Relaxed crystal structures

Y3Pd20P6 (Fm-3m), relaxed in r2SCAN:
{"group": "Fm-3m", "cell": {"a": 12.187}, "sites": [["Y", "4a", 0, 0, 0], ["Y", "8c", 0.25, 0.25, 0.25], ["Pd", "32f", 0.3846, 0.3846, 0.3846], ["Pd", "48h", 0, 0.1729, 0.1729], ["P", "24e", 0.2627, 0, 0]]}

Y8P4S3 (C2/m), relaxed in r2SCAN:
{"group": "C2/m", "cell": {"a": 11.16, "b": 11.18, "c": 7.891, "beta": 134.84}, "sites": [["Y", "4g", 0, 0.2464, 0], ["Y", "4h", 0, 0.2531, 0.5], ["Y", "4i", 0.247, 0, 0.49], ["Y", "4i", 0.25, 0, 0.0032], ["P", "2a", 0, 0, 0], ["P", "2d", 0, 0.5, 0.5], ["P", "4e", 0.25, 0.25, 0], ["S", "2c", 0, 0, 0.5], ["S", "4f", 0.25, 0.25, 0.5]]}

Y4P3Se (I4/mmm), relaxed in r2SCAN:
{"group": "I4/mmm", "cell": {"a": 5.696, "c": 11.387}, "sites": [["Y", "4c", 0, 0.5, 0], ["Y", "4e", 0, 0, 0.2427], ["P", "2a", 0, 0, 0], ["P", "4d", 0, 0.5, 0.25], ["Se", "2b", 0, 0, 0.5]]}

Y3ThP4 (Cmmm), relaxed in r2SCAN:
{"group": "Cmmm", "cell": {"a": 8.099, "b": 11.454, "c": 4.061}, "sites": [["Y", "2a", 0, 0, 0], ["Y", "4f", 0.25, 0.25, 0.5], ["Th", "2b", 0.5, 0, 0], ["P", "4h", 0.2457, 0, 0.5], ["P", "4i", 0, 0.2483, 0]]}

Y8P3S4 (C2/m), relaxed in r2SCAN:
{"group": "C2/m", "cell": {"a": 11.105, "b": 11.134, "c": 7.862, "beta": 134.83}, "sites": [["Y", "4g", 0, 0.247, 0], ["Y", "4h", 0, 0.2522, 0.5], ["Y", "4i", 0.2474, 0, 0.4963], ["Y", "4i", 0.2513, 0, 0.007], ["P", "2a", 0, 0, 0], ["P", "4f", 0.25, 0.25, 0.5], ["S", "2b", 0, 0.5, 0], ["S", "2d", 0, 0.5, 0.5], ["S", "4e", 0.25, 0.25, 0]]}

Y2Ir5P2 (P4/mmm), relaxed in r2SCAN:
{"group": "P4/mmm", "cell": {"a": 4.081, "c": 8.71}, "sites": [["Y", "1a", 0, 0, 0], ["Y", "1b", 0, 0, 0.5], ["Ir", "1c", 0.5, 0.5, 0], ["Ir", "4i", 0, 0.5, 0.2398], ["P", "2h", 0.5, 0.5, 0.3641]]}

Y2Ir5P2 (R-3m), relaxed in r2SCAN:
{"group": "R-3m", "cell": {"a": 5.479, "c": 34.458}, "sites": [["Y", "6c", 0, 0, 0.0525], ["Y", "6c", 0, 0, 0.1499], ["Ir", "3b", 0, 0, 0.5], ["Ir", "9e", 0.5, 0, 0], ["Ir", "18h", 0.4996, 0.5004, 0.103], ["P", "6c", 0, 0, 0.2805], ["P", "6c", 0, 0, 0.3868]]}

Y2Os5P2 (P4/mmm), relaxed in r2SCAN:
{"group": "P4/mmm", "cell": {"a": 4.084, "c": 8.729}, "sites": [["Y", "1a", 0, 0, 0], ["Y", "1b", 0, 0, 0.5], ["Os", "1c", 0.5, 0.5, 0], ["Os", "4i", 0, 0.5, 0.2353], ["P", "2h", 0.5, 0.5, 0.3654]]}

Y2Os5P2 (P4/mmm), relaxed in PBEsol:
{"group": "P4/mmm", "cell": {"a": 4.04, "c": 8.744}, "sites": [["Y", "1a", 0, 0, 0], ["Y", "1b", 0, 0, 0.5], ["Os", "1c", 0.5, 0.5, 0], ["Os", "4i", 0, 0.5, 0.2345], ["P", "2h", 0.5, 0.5, 0.3677]]}

Y8P3S4 (R-3m), relaxed in r2SCAN:
{"group": "R-3m", "cell": {"a": 7.871, "c": 19.317}, "sites": [["Y", "6c", 0, 0, 0.2529], ["Y", "18h", 0.4975, 0.5025, 0.2508], ["P", "9e", 0.5, 0, 0], ["S", "3b", 0, 0, 0.5], ["S", "9d", 0.5, 0, 0.5]]}
